Relaxed structures from a DFT study of Te on Ga's site in free-standing monolayer GaTe

They can include metastable forms and reference structures, such as a clean host or a free molecule. Learned potentials proposed many of the starting structures, and made any amorphous part.

A slab (Ga71Te73, charge +1, net moment 2 μB), relaxed in r2SCAN+rVV10:
144
Lattice="24.3866 0 0 -12.1933 21.1194 0 0 0 21" pbc="T T F"
Te -10.004 19.855 7.797
Te 0 2.428 7.927
Te -8.097 16.379 7.914
Te -6.038 19.939 7.91
Te 10.092 19.908 7.933
Te 12.204 2.349 7.983
Te 16.267 2.348 8.004
Te 4.057 2.392 7.956
Te 8.139 2.355 7.962
Te -2.03 5.847 8.04
Te 2.03 5.871 8.015
Te 6.103 5.879 7.966
Te 10.168 5.87 7.974
Te 14.231 5.863 7.989
Te 18.292 5.857 8.003
Te -4.058 9.371 7.987
Te -0.002 9.38 7.991
Te 4.061 9.391 7.974
Te 8.129 9.388 7.977
Te 12.193 9.38 7.976
Te 16.26 9.376 7.985
Te -6.086 12.883 7.966
Te -2.026 12.896 7.976
Te 2.033 12.905 7.985
Te 6.091 12.907 7.976
Te 10.154 12.896 7.971
Te 14.221 12.895 7.967
Te -4.045 16.413 7.951
Te 0.011 16.424 7.976
Te 4.068 16.429 7.994
Te 8.124 16.427 8.022
Te 12.149 16.413 7.968
Te -2.007 19.947 7.964
Te 2.047 19.946 7.988
Te 6.114 19.952 8.043
Te 20.329 2.34 8.072
Ga -12.092 21.067 8.729
Ga 4.137 0.022 9.125
Ga 14.244 17.53 9.135
Ga 8.16 0.006 9.212
Ga 12.207 0.003 9.242
Ga 6.117 3.539 9.224
Ga 10.171 3.527 9.235
Ga 8.138 7.043 9.236
Ga 12.197 7.038 9.244
Ga 4.083 7.055 9.243
Ga 14.223 10.548 9.238
Ga 18.294 10.545 9.243
Ga 2.033 10.559 9.247
Ga 6.096 10.56 9.237
Ga 10.163 10.551 9.239
Ga 16.267 14.048 9.216
Ga -4.06 14.07 9.225
Ga 0 14.078 9.241
Ga 4.063 14.077 9.248
Ga 8.124 14.056 9.247
Ga 12.186 14.054 9.231
Ga -6.082 17.59 9.181
Ga -2.022 17.599 9.224
Ga 16.248 0.009 9.271
Ga 20.323 0.001 9.328
Ga 2.038 3.53 9.276
Ga 14.228 3.523 9.256
Ga 18.271 3.53 9.292
Ga 22.354 3.516 9.324
Ga 16.256 7.036 9.257
Ga 20.309 7.041 9.271
Ga 0 7.053 9.275
Ga -2.033 10.557 9.25
Ga 2.033 17.6 9.251
Ga 6.084 17.591 9.28
Ga 10.153 17.594 9.286
Te 12.224 21.049 11.397
Ga 4.171 0.058 11.546
Ga 8.149 0.014 11.64
Ga 16.256 14.054 11.643
Ga 14.234 17.485 11.556
Ga -6.087 17.593 11.607
Ga 12.186 0.004 11.668
Ga 16.216 0.008 11.696
Ga 6.11 3.542 11.651
Ga 10.165 3.527 11.662
Ga 14.221 3.525 11.684
Ga 18.274 3.528 11.717
Ga 2.006 3.56 11.712
Ga 8.137 7.042 11.663
Ga 12.194 7.039 11.67
Ga 16.251 7.04 11.684
Ga -0.001 7.064 11.7
Ga 4.088 7.069 11.666
Ga 20.296 7.066 11.695
Ga -2.039 10.566 11.677
Ga 2.031 10.564 11.674
Ga 6.094 10.558 11.664
Ga 10.163 10.552 11.666
Ga 14.22 10.553 11.665
Ga 18.283 10.561 11.669
Ga 8.112 14.039 11.671
Ga -4.068 14.077 11.652
Ga -0.006 14.081 11.667
Ga 4.057 14.074 11.675
Ga 12.181 14.061 11.658
Ga -2.033 17.602 11.651
Ga 2.02 17.6 11.678
Ga 6.071 17.585 11.704
Ga 10.104 17.598 11.723
Ga -2.022 3.553 11.759
Ga 8.094 21.093 11.763
Te -10.063 19.897 12.755
Te 4.066 2.338 12.891
Te 8.124 2.348 12.914
Te 12.183 2.347 12.932
Te 2.06 5.911 12.941
Te 6.103 5.871 12.928
Te 10.161 5.867 12.93
Te 14.218 5.87 12.943
Te -4.075 9.409 12.948
Te -0.003 9.407 12.949
Te 4.068 9.399 12.937
Te 8.128 9.386 12.925
Te 12.192 9.385 12.931
Te 16.252 9.393 12.934
Te -6.102 12.915 12.921
Te -2.042 12.917 12.928
Te 2.023 12.909 12.933
Te 6.084 12.891 12.939
Te 10.16 12.898 12.933
Te 14.222 12.909 12.918
Te -8.122 16.43 12.883
Te -4.078 16.433 12.899
Te -0.017 16.427 12.928
Te 8.096 16.372 12.948
Te 12.202 16.435 12.897
Te -6.101 19.939 12.879
Te -2.046 19.945 12.919
Te 2.002 19.942 12.948
Te 16.241 2.348 12.966
Te 20.318 2.349 12.972
Te -2.051 5.916 12.965
Te 18.28 5.878 12.966
Te 4.04 16.414 12.951
Te 6.035 19.935 12.968
Te 0.011 2.615 13.179
Te 9.902 19.791 13.203

A slab (Ga71Te73, charge +1), relaxed in HSE06:
144
Lattice="24.5458 0 0 -12.2729 21.2573 0 0 0 21" pbc="T T F"
Te 4.094 2.366 7.998
Te 8.182 2.356 8.021
Te 12.273 2.359 8.014
Te 16.364 2.356 8.021
Te 20.453 2.366 7.999
Te 6.138 5.908 8.024
Te 10.228 5.897 8.015
Te 14.318 5.897 8.015
Te 18.408 5.908 8.024
Te -2.059 5.993 7.98
Te 2.06 5.993 7.98
Te 8.183 9.44 8.013
Te 12.273 9.434 8.015
Te 16.363 9.44 8.013
Te -4.098 9.471 8.009
Te 0 9.479 8.026
Te 4.098 9.471 8.009
Te -6.127 12.973 8.013
Te -2.044 13.004 8.015
Te 2.045 13.004 8.015
Te 6.127 12.973 8.013
Te 10.223 12.971 8.022
Te 14.323 12.971 8.022
Te -8.129 16.469 7.967
Te -4.086 16.535 8.026
Te 0 16.538 8.011
Te 4.087 16.536 8.026
Te 8.129 16.47 7.967
Te 12.273 16.503 8.01
Te -6.134 20.064 8
Te -2.045 20.076 8.017
Te 2.046 20.076 8.018
Te 6.135 20.064 8
Te 0 2.428 8.22
Te -10.274 20.046 8.245
Te 10.276 20.046 8.246
Ga 4.136 0.002 9.282
Ga 12.273 0.001 9.272
Ga 20.41 0.002 9.282
Ga 6.149 3.545 9.271
Ga 10.233 3.54 9.273
Ga 14.313 3.54 9.273
Ga 18.398 3.545 9.271
Ga 2.184 3.704 9.268
Ga 22.362 3.704 9.268
Ga -4.118 7.131 9.272
Ga 0 7.129 9.272
Ga 4.119 7.131 9.272
Ga 8.195 7.086 9.273
Ga 12.273 7.077 9.272
Ga 16.352 7.086 9.273
Ga 6.148 10.626 9.274
Ga 10.23 10.61 9.273
Ga 14.316 10.61 9.273
Ga 18.398 10.626 9.274
Ga -2.057 10.652 9.274
Ga 2.058 10.652 9.274
Ga 8.167 14.137 9.272
Ga 12.273 14.144 9.272
Ga 16.379 14.137 9.271
Ga -4.094 14.17 9.273
Ga 0 14.182 9.273
Ga 4.094 14.17 9.273
Ga 10.152 17.562 9.267
Ga 14.395 17.561 9.267
Ga -6.14 17.701 9.27
Ga -2.038 17.716 9.273
Ga 2.038 17.717 9.274
Ga 6.141 17.702 9.271
Ga -4.092 21.248 9.271
Ga 4.092 21.248 9.271
Ga 0.001 1.34 10.501
Te 12.274 20.025 10.497
Ga 4.135 0 11.721
Ga 12.273 0.001 11.725
Ga 20.411 0 11.722
Ga 6.149 3.545 11.728
Ga 10.233 3.54 11.725
Ga 14.313 3.54 11.725
Ga 18.398 3.545 11.729
Ga 2.184 3.704 11.734
Ga 22.362 3.704 11.734
Ga -4.119 7.131 11.728
Ga 0 7.129 11.728
Ga 4.119 7.131 11.728
Ga 8.195 7.086 11.726
Ga 12.273 7.077 11.726
Ga 16.352 7.086 11.726
Ga 6.148 10.626 11.725
Ga 10.23 10.61 11.726
Ga 14.316 10.61 11.726
Ga 18.398 10.626 11.725
Ga -2.058 10.652 11.726
Ga 2.058 10.652 11.726
Ga 8.167 14.138 11.728
Ga 12.273 14.144 11.727
Ga 16.379 14.137 11.728
Ga -4.094 14.17 11.726
Ga 0 14.183 11.726
Ga 4.094 14.17 11.726
Ga 10.152 17.564 11.736
Ga 14.395 17.563 11.736
Ga -6.14 17.701 11.729
Ga -2.038 17.716 11.725
Ga 2.038 17.717 11.725
Ga 6.141 17.701 11.73
Ga -4.091 21.248 11.727
Ga 4.092 21.248 11.727
Te 0 2.428 12.781
Te -10.274 20.047 12.757
Te 10.276 20.048 12.756
Te 4.094 2.367 13.002
Te 8.182 2.356 12.977
Te 12.273 2.358 12.984
Te 16.364 2.356 12.977
Te 20.452 2.367 13.002
Te 6.138 5.908 12.975
Te 10.228 5.897 12.983
Te 14.318 5.897 12.983
Te 18.408 5.908 12.975
Te -2.059 5.994 13.02
Te 2.06 5.994 13.02
Te 8.183 9.44 12.986
Te 12.273 9.434 12.984
Te 16.363 9.44 12.986
Te -4.098 9.471 12.99
Te 0 9.479 12.974
Te 4.098 9.471 12.99
Te -6.126 12.973 12.987
Te -2.044 13.004 12.984
Te 2.045 13.004 12.984
Te 6.127 12.973 12.986
Te 10.223 12.971 12.978
Te 14.323 12.971 12.977
Te -8.128 16.469 13.033
Te -4.086 16.535 12.973
Te 0 16.538 12.987
Te 4.086 16.535 12.973
Te 8.129 16.47 13.033
Te 12.273 16.502 12.99
Te -6.132 20.064 13
Te -2.045 20.077 12.98
Te 2.045 20.077 12.98
Te 6.133 20.064 13

A slab (Ga71Te73, charge +1, net moment 2 μB), relaxed in HSE06:
144
Lattice="24.5458 0 0 -12.2729 21.2573 0 0 0 21" pbc="T T F"
Te -10.081 19.993 7.812
Te 0.003 2.431 7.941
Te 4.087 2.408 7.938
Te 8.192 2.371 7.945
Te 6.144 5.917 7.95
Te -6.126 12.969 7.945
Te 14.314 12.98 7.948
Te -8.152 16.49 7.899
Te -4.072 16.522 7.932
Te 12.231 16.519 7.948
Te 10.169 20.042 7.943
Te -6.081 20.071 7.895
Te -2.021 20.078 7.943
Te 12.284 2.365 7.962
Te 16.375 2.364 7.985
Te 20.463 2.356 8.048
Te -2.041 5.885 8.017
Te 2.044 5.908 7.995
Te 10.234 5.908 7.954
Te 14.325 5.902 7.968
Te 18.413 5.895 7.985
Te -4.084 9.434 7.966
Te -0.001 9.441 7.972
Te 8.183 9.449 7.955
Te 12.274 9.442 7.956
Te 16.367 9.438 7.963
Te 4.089 9.452 7.954
Te -2.039 12.982 7.955
Te 2.048 12.99 7.963
Te 6.132 12.992 7.955
Te 10.222 12.982 7.954
Te 0.011 16.532 7.955
Te 4.097 16.538 7.974
Te 8.18 16.536 8.001
Te 2.061 20.077 7.966
Te 6.155 20.082 8.02
Ga -12.175 21.203 8.763
Ga 4.168 0.027 9.11
Ga 14.335 17.639 9.119
Ga 8.214 0.007 9.186
Ga 12.287 0.004 9.213
Ga 16.356 0.008 9.243
Ga 14.321 3.547 9.228
Ga 6.159 3.562 9.201
Ga 10.239 3.551 9.209
Ga 0.001 7.097 9.249
Ga 4.109 7.101 9.216
Ga 8.193 7.09 9.21
Ga 12.278 7.084 9.216
Ga 16.362 7.083 9.229
Ga 20.444 7.088 9.242
Ga -2.046 10.626 9.222
Ga 2.047 10.629 9.218
Ga 6.137 10.629 9.209
Ga 10.23 10.619 9.212
Ga 14.318 10.616 9.211
Ga 18.413 10.615 9.214
Ga 8.178 14.149 9.22
Ga 12.268 14.145 9.207
Ga 16.374 14.141 9.189
Ga -4.086 14.162 9.198
Ga 0.001 14.171 9.212
Ga 4.091 14.169 9.22
Ga -6.121 17.706 9.158
Ga -2.035 17.715 9.197
Ga 2.047 17.716 9.222
Ga 20.448 0.007 9.303
Ga 22.492 3.545 9.301
Ga 2.061 3.558 9.256
Ga 18.393 3.553 9.265
Ga 6.126 17.708 9.252
Ga 10.221 17.699 9.264
Te -12.217 21.18 11.451
Ga 8.206 0.014 11.641
Ga 4.21 0.064 11.555
Ga 16.365 14.143 11.643
Ga 14.327 17.587 11.565
Ga -6.125 17.708 11.61
Ga -2.045 17.717 11.649
Ga 12.267 0.005 11.666
Ga 16.323 0.008 11.694
Ga 14.315 3.548 11.682
Ga 2.034 3.594 11.716
Ga 6.152 3.565 11.655
Ga 10.234 3.551 11.662
Ga 18.395 3.552 11.718
Ga 0 7.11 11.7
Ga 4.115 7.118 11.667
Ga 8.193 7.089 11.663
Ga 12.275 7.085 11.669
Ga 16.358 7.087 11.682
Ga 20.431 7.114 11.693
Ga -2.051 10.637 11.675
Ga 2.046 10.635 11.672
Ga 6.136 10.627 11.662
Ga 10.231 10.62 11.665
Ga 14.315 10.621 11.664
Ga 18.404 10.63 11.667
Ga 8.165 14.131 11.67
Ga -4.093 14.169 11.65
Ga -0.005 14.174 11.664
Ga 4.085 14.166 11.673
Ga 12.263 14.151 11.661
Ga 2.034 17.715 11.675
Ga 6.112 17.7 11.703
Ga 10.172 17.698 11.724
Ga -2.047 3.587 11.76
Ga 8.135 21.238 11.762
Te -10.113 20.019 12.76
Te 4.097 2.356 12.897
Te 8.181 2.363 12.908
Te 12.265 2.362 12.925
Te 6.145 5.911 12.921
Te 10.229 5.906 12.922
Te 14.313 5.908 12.934
Te 2.076 5.956 12.939
Te 8.182 9.448 12.918
Te 12.273 9.446 12.923
Te -4.1 9.472 12.938
Te -0.002 9.47 12.939
Te 4.097 9.463 12.929
Te 16.36 9.454 12.925
Te -6.139 12.997 12.913
Te -2.054 13.002 12.919
Te 2.037 12.994 12.924
Te 6.124 12.975 12.93
Te 10.226 12.981 12.925
Te 14.318 12.992 12.912
Te -8.171 16.533 12.881
Te -4.102 16.54 12.892
Te -0.015 16.535 12.919
Te 4.067 16.522 12.941
Te 8.148 16.477 12.944
Te 12.283 16.537 12.902
Te -6.133 20.069 12.877
Te -2.055 20.076 12.911
Te 2.017 20.072 12.939
Te 16.347 2.364 12.956
Te 20.449 2.366 12.974
Te 18.4 5.918 12.956
Te -2.064 5.96 12.962
Te 6.073 20.065 12.964
Te 0.012 2.655 13.168
Te 9.953 19.911 13.188

A slab (Ga71Te73, net moment 3 μB), relaxed in HSE06:
144
Lattice="24.5458 0 0 -12.2729 21.2573 0 0 0 21" pbc="T T F"
Te 0 2.481 7.832
Te -10.126 20.017 7.832
Te 10.125 20.017 7.835
Te 4.079 2.356 8.033
Te 8.179 2.364 7.977
Te 12.273 2.363 7.979
Te 16.367 2.364 7.979
Te 20.466 2.355 8.036
Te -2.049 5.9 8.012
Te 2.049 5.9 8.011
Te 6.137 5.901 7.977
Te 10.228 5.905 7.976
Te 14.318 5.905 7.977
Te 18.409 5.901 7.979
Te -4.09 9.448 7.972
Te 0 9.446 7.979
Te 4.091 9.449 7.972
Te 8.183 9.447 7.979
Te 12.273 9.447 7.977
Te 16.363 9.447 7.979
Te -6.136 12.991 7.972
Te -2.046 12.99 7.977
Te 2.047 12.99 7.977
Te 6.136 12.991 7.973
Te 10.231 12.992 7.98
Te 14.315 12.992 7.979
Te -8.187 16.533 8.009
Te -4.092 16.534 7.977
Te 0 16.534 7.977
Te 4.093 16.534 7.98
Te 8.187 16.533 8.013
Te 12.272 16.546 8.034
Te -6.138 20.081 8.008
Te -2.045 20.076 7.971
Te 2.046 20.076 7.973
Te 6.139 20.081 8.012
Ga 0.001 0.001 8.713
Ga 8.195 0.006 9.235
Ga 12.273 -0.002 9.226
Ga 16.351 0.006 9.238
Ga 6.146 3.549 9.246
Ga 10.226 3.544 9.229
Ga 14.32 3.544 9.231
Ga 18.399 3.549 9.249
Ga 0 7.094 9.247
Ga 4.104 7.094 9.236
Ga 8.182 7.084 9.229
Ga 12.273 7.086 9.229
Ga 16.364 7.084 9.23
Ga 20.442 7.094 9.237
Ga -6.135 10.63 9.226
Ga -2.046 10.628 9.229
Ga 2.046 10.628 9.229
Ga 6.135 10.63 9.226
Ga 10.229 10.629 9.231
Ga 14.317 10.629 9.231
Ga -4.092 14.171 9.228
Ga 0 14.172 9.227
Ga 4.092 14.171 9.23
Ga 8.181 14.157 9.239
Ga 12.273 14.16 9.249
Ga 16.365 14.157 9.236
Ga -6.13 17.711 9.244
Ga -2.046 17.716 9.228
Ga 2.045 17.716 9.23
Ga 6.129 17.711 9.249
Ga -2.022 3.533 9.27
Ga 2.023 3.533 9.268
Ga -10.224 17.738 9.266
Ga 10.225 17.738 9.27
Ga -8.201 21.241 9.264
Ga 8.201 21.242 9.27
Te -0.005 0.013 11.314
Ga 8.205 0.003 11.684
Ga 12.273 -0.002 11.678
Ga 16.341 0.003 11.687
Ga -1.999 3.549 11.733
Ga 1.999 3.549 11.732
Ga 6.136 3.543 11.696
Ga 10.225 3.544 11.682
Ga 14.321 3.544 11.683
Ga 18.409 3.543 11.699
Ga 0 7.098 11.697
Ga 4.105 7.104 11.685
Ga 8.182 7.083 11.682
Ga 12.273 7.086 11.681
Ga 16.364 7.083 11.683
Ga 20.441 7.104 11.686
Ga -6.135 10.629 11.678
Ga -2.047 10.63 11.681
Ga 2.047 10.63 11.682
Ga 6.134 10.63 11.678
Ga 10.23 10.63 11.684
Ga 14.316 10.63 11.683
Ga 16.373 14.15 11.685
Ga -4.09 14.169 11.681
Ga 0 14.172 11.678
Ga 4.09 14.17 11.683
Ga 8.173 14.15 11.688
Ga 12.273 14.171 11.699
Ga -10.198 17.747 11.728
Ga -6.126 17.707 11.695
Ga -2.043 17.715 11.68
Ga 2.043 17.715 11.682
Ga 6.126 17.708 11.7
Ga 10.198 17.749 11.733
Ga -8.196 21.215 11.727
Ga 8.198 21.215 11.733
Te 4.079 2.354 12.922
Te 8.186 2.362 12.942
Te 12.273 2.361 12.929
Te 16.359 2.363 12.944
Te 20.466 2.355 12.925
Te -2.064 5.936 12.936
Te 2.064 5.936 12.935
Te 6.139 5.908 12.942
Te 10.229 5.906 12.933
Te 14.316 5.906 12.934
Te 18.406 5.908 12.944
Te 8.181 9.448 12.929
Te 12.273 9.445 12.934
Te 16.365 9.448 12.929
Te -4.095 9.459 12.939
Te 0 9.46 12.941
Te 4.095 9.459 12.939
Te -6.128 12.981 12.939
Te -2.044 12.991 12.931
Te 2.044 12.991 12.931
Te 6.128 12.981 12.94
Te 10.226 12.986 12.946
Te 14.32 12.986 12.944
Te -8.163 16.502 12.935
Te -4.08 16.527 12.939
Te 0 16.532 12.931
Te 4.079 16.527 12.942
Te 8.164 16.502 12.939
Te 12.273 16.547 12.925
Te -6.1 20.076 12.933
Te -2.034 20.074 12.938
Te 2.033 20.074 12.94
Te 6.1 20.076 12.937
Te 0.001 2.579 13.168
Te -10.045 19.971 13.151
Te 10.044 19.97 13.16

A slab (Ga71Te73, charge -1), relaxed in r2SCAN+rVV10:
144
Lattice="24.3866 0 0 -12.1933 21.1194 0 0 0 21" pbc="T T F"
Te 9.939 19.835 7.485
Te 16.233 2.362 7.836
Te 20.334 2.416 7.848
Te -0.027 2.452 7.756
Te 18.274 5.897 7.837
Te 4.043 16.416 7.844
Te 8.117 16.388 7.828
Te -10.099 19.936 7.828
Te 6.025 19.945 7.794
Te 8.087 2.345 7.937
Te 12.16 2.352 7.891
Te 6.073 5.837 7.933
Te -2.037 5.874 7.93
Te 10.138 5.864 7.903
Te 14.205 5.879 7.867
Te -4.062 9.406 7.858
Te 0.003 9.375 7.9
Te 4.05 9.359 7.901
Te 8.119 9.378 7.902
Te 12.184 9.393 7.882
Te 16.248 9.409 7.873
Te -6.094 12.926 7.88
Te -2.036 12.913 7.898
Te 2.027 12.896 7.885
Te 6.09 12.887 7.877
Te 10.172 12.919 7.878
Te 14.224 12.928 7.883
Te -4.083 16.448 7.933
Te -0.018 16.431 7.886
Te -2.065 19.949 7.904
Te 1.997 19.953 7.861
Te 2.02 5.806 7.997
Te -8.141 16.459 8.003
Te 12.266 16.485 7.992
Te 4.02 2.297 8.106
Te -6.168 19.969 8.079
Ga 11.973 21.081 8.554
Ga 20.298 0.005 8.951
Ga 12.169 0.001 9.144
Ga 16.23 0.015 9.094
Ga 14.209 3.529 9.119
Ga 18.266 3.548 9.09
Ga 12.177 7.046 9.139
Ga 16.247 7.054 9.115
Ga 20.298 7.066 9.128
Ga -6.092 10.574 9.125
Ga -2.033 10.557 9.144
Ga 10.156 10.571 9.141
Ga 14.216 10.582 9.136
Ga 0.001 14.083 9.144
Ga 4.062 14.078 9.125
Ga 8.124 14.069 9.128
Ga 2.025 17.604 9.118
Ga 6.092 17.595 9.066
Ga 10.136 17.654 9.055
Ga 8.127 0.011 9.22
Ga -2.009 3.52 9.209
Ga 10.13 3.518 9.168
Ga -0.007 7.043 9.199
Ga 4.057 7.026 9.202
Ga 8.106 7.03 9.169
Ga 6.079 10.547 9.15
Ga 2.029 10.552 9.158
Ga -8.126 14.075 9.171
Ga -4.07 14.088 9.163
Ga 12.197 14.093 9.163
Ga -2.039 17.607 9.171
Ga 1.946 3.458 9.317
Ga 6.081 3.517 9.253
Ga -6.097 17.59 9.265
Ga -10.136 17.707 9.34
Ga -8.235 21.083 9.41
Te 12.411 20.451 10.981
Ga 20.346 0.06 11.378
Ga 16.288 0.021 11.52
Ga 14.222 3.527 11.545
Ga 18.283 3.553 11.513
Ga -4.066 7.068 11.548
Ga 16.253 7.05 11.541
Ga 2.047 17.608 11.543
Ga 6.11 17.602 11.491
Ga 10.143 17.654 11.491
Ga 12.221 0.001 11.57
Ga 10.14 3.518 11.596
Ga -0.004 7.036 11.624
Ga 4.051 7.045 11.624
Ga 8.109 7.032 11.597
Ga 12.183 7.045 11.564
Ga -6.079 10.558 11.551
Ga -2.026 10.557 11.572
Ga 2.035 10.561 11.585
Ga 6.09 10.567 11.576
Ga 10.159 10.573 11.569
Ga 14.218 10.58 11.563
Ga -8.088 14.05 11.59
Ga -4.055 14.079 11.591
Ga 0.015 14.085 11.569
Ga 4.076 14.09 11.551
Ga 8.143 14.085 11.553
Ga 12.205 14.106 11.584
Ga -2.014 17.603 11.599
Ga -4.016 21.111 11.638
Ga -1.895 3.483 11.655
Ga 6.064 3.501 11.674
Ga -6.082 17.583 11.689
Ga 1.859 3.431 11.762
Ga -10.067 17.745 11.801
Ga -8.231 20.997 11.876
Te 10.23 20.064 12.641
Te 20.306 2.345 12.718
Te 6.18 19.965 12.711
Te 12.205 2.352 12.819
Te 16.267 2.359 12.784
Te -2.083 5.892 12.814
Te 10.164 5.875 12.838
Te 14.226 5.872 12.805
Te 18.281 5.881 12.796
Te -4.068 9.395 12.824
Te 0 9.406 12.849
Te 8.13 9.398 12.828
Te 12.192 9.392 12.819
Te 16.257 9.394 12.799
Te -6.067 12.866 12.844
Te -2.011 12.905 12.826
Te 2.051 12.922 12.822
Te 6.107 12.925 12.815
Te 10.164 12.918 12.829
Te 14.228 12.91 12.839
Te 0.037 16.431 12.826
Te 4.091 16.45 12.786
Te 8.127 16.451 12.773
Te 12.157 16.478 12.78
Te 2.088 19.956 12.8
Te 4.026 2.345 12.916
Te 8.143 2.347 12.895
Te 2.036 5.884 12.867
Te 6.093 5.88 12.888
Te 4.071 9.412 12.854
Te -8.072 16.315 12.909
Te -4.012 16.405 12.882
Te -5.995 19.942 12.916
Te -1.961 19.943 12.868
Te -0.074 2.499 13.187
Te -9.774 19.695 13.515

A slab (Ga71Te73, charge -2, net moment 1 μB), relaxed in r2SCAN+rVV10:
144
Lattice="24.3866 0 0 -12.1933 21.1194 0 0 0 21" pbc="T T F"
Te 9.987 19.874 7.511
Te -10.029 19.889 7.585
Te -0.016 2.45 7.673
Te 16.25 2.358 7.827
Te 14.211 5.876 7.841
Te 18.282 5.874 7.828
Te -4.06 9.388 7.835
Te 12.184 9.398 7.849
Te 16.25 9.403 7.85
Te -6.093 12.915 7.84
Te 6.094 12.903 7.848
Te 10.17 12.932 7.85
Te 14.216 12.933 7.844
Te 4.058 16.425 7.839
Te -2.051 19.944 7.85
Te 2.016 19.949 7.832
Te 8.092 2.348 7.873
Te 12.17 2.351 7.858
Te 20.347 2.365 7.922
Te -2.035 5.839 7.934
Te 6.073 5.841 7.88
Te 10.142 5.868 7.86
Te 0 9.367 7.87
Te 4.052 9.369 7.861
Te 8.12 9.386 7.868
Te -2.035 12.904 7.863
Te 2.031 12.897 7.859
Te -8.143 16.446 7.947
Te -4.075 16.437 7.874
Te -0.009 16.428 7.856
Te 8.137 16.427 7.87
Te 6.079 19.959 7.86
Te 2.022 5.81 7.965
Te 12.23 16.507 7.99
Te -6.145 19.965 7.996
Te 4.005 2.296 8.057
Ga 12.131 21.056 8.529
Ga 16.238 0.013 9.095
Ga 10.128 3.517 9.118
Ga 14.22 3.524 9.094
Ga 18.278 3.532 9.108
Ga 8.103 7.031 9.122
Ga 12.179 7.049 9.102
Ga 16.256 7.046 9.092
Ga 20.303 7.048 9.116
Ga 2.026 10.548 9.123
Ga -6.086 10.57 9.095
Ga -2.033 10.55 9.114
Ga 6.077 10.56 9.112
Ga 10.157 10.586 9.107
Ga 14.216 10.591 9.101
Ga -8.128 14.076 9.129
Ga -4.072 14.086 9.118
Ga -0.001 14.079 9.11
Ga 4.065 14.083 9.105
Ga 8.127 14.085 9.114
Ga 12.198 14.112 9.136
Ga -2.042 17.604 9.122
Ga 2.031 17.604 9.098
Ga 6.095 17.601 9.101
Ga 10.15 17.732 9.119
Ga -0.015 21.112 9.101
Ga 8.187 21.083 9.085
Ga 8.131 0.008 9.152
Ga -1.957 3.467 9.211
Ga 6.075 3.508 9.187
Ga -0.005 7.032 9.172
Ga 4.059 7.03 9.156
Ga -6.096 17.591 9.19
Ga -10.138 17.775 9.24
Ga 1.913 3.44 9.263
Ga -8.283 21.031 9.283
Te 12.428 20.617 10.973
Ga 16.255 0.008 11.516
Ga 10.132 3.517 11.546
Ga 14.226 3.523 11.521
Ga 18.292 3.532 11.528
Ga 12.182 7.05 11.526
Ga 16.259 7.045 11.519
Ga -4.068 7.059 11.535
Ga -6.081 10.568 11.522
Ga -2.031 10.553 11.542
Ga 6.083 10.572 11.539
Ga 10.159 10.589 11.535
Ga 14.217 10.593 11.528
Ga -8.102 14.076 11.547
Ga -4.066 14.083 11.547
Ga 0.004 14.081 11.535
Ga 4.07 14.089 11.532
Ga 8.129 14.098 11.536
Ga 2.038 17.606 11.525
Ga 6.104 17.605 11.526
Ga 0.007 21.11 11.528
Ga 8.221 21.077 11.532
Ga 6.059 3.498 11.607
Ga -0.006 7.026 11.597
Ga 4.05 7.047 11.576
Ga 8.104 7.033 11.55
Ga 2.028 10.554 11.551
Ga 12.203 14.129 11.556
Ga -6.103 17.587 11.615
Ga -2.033 17.601 11.551
Ga 10.151 17.776 11.561
Ga -4.033 21.111 11.569
Ga -1.872 3.44 11.665
Ga 1.832 3.417 11.714
Ga -10.142 17.863 11.699
Ga -8.294 20.978 11.757
Te 20.314 2.337 12.734
Te 12.176 16.499 12.737
Te 6.096 19.968 12.738
Te 4.019 2.323 12.815
Te 8.134 2.345 12.835
Te 12.191 2.35 12.772
Te 16.249 2.355 12.78
Te -2.082 5.881 12.787
Te 2.047 5.878 12.818
Te 6.091 5.873 12.835
Te 10.159 5.875 12.79
Te 14.218 5.875 12.772
Te 18.277 5.88 12.788
Te -4.074 9.399 12.796
Te -0.004 9.4 12.817
Te 4.069 9.408 12.814
Te 8.127 9.398 12.781
Te 12.19 9.396 12.779
Te 16.253 9.398 12.762
Te -6.08 12.882 12.802
Te -2.025 12.905 12.787
Te 2.038 12.913 12.788
Te 6.097 12.915 12.791
Te 10.163 12.926 12.799
Te 14.227 12.918 12.804
Te -8.119 16.364 12.81
Te -4.036 16.412 12.826
Te 0.013 16.428 12.786
Te 4.064 16.435 12.783
Te 8.129 16.433 12.764
Te -1.99 19.943 12.815
Te -6.026 19.954 12.817
Te 2.04 19.952 12.783
Te 10.042 19.944 13.012
Te -0.047 2.561 13.251
Te -9.762 19.718 13.489
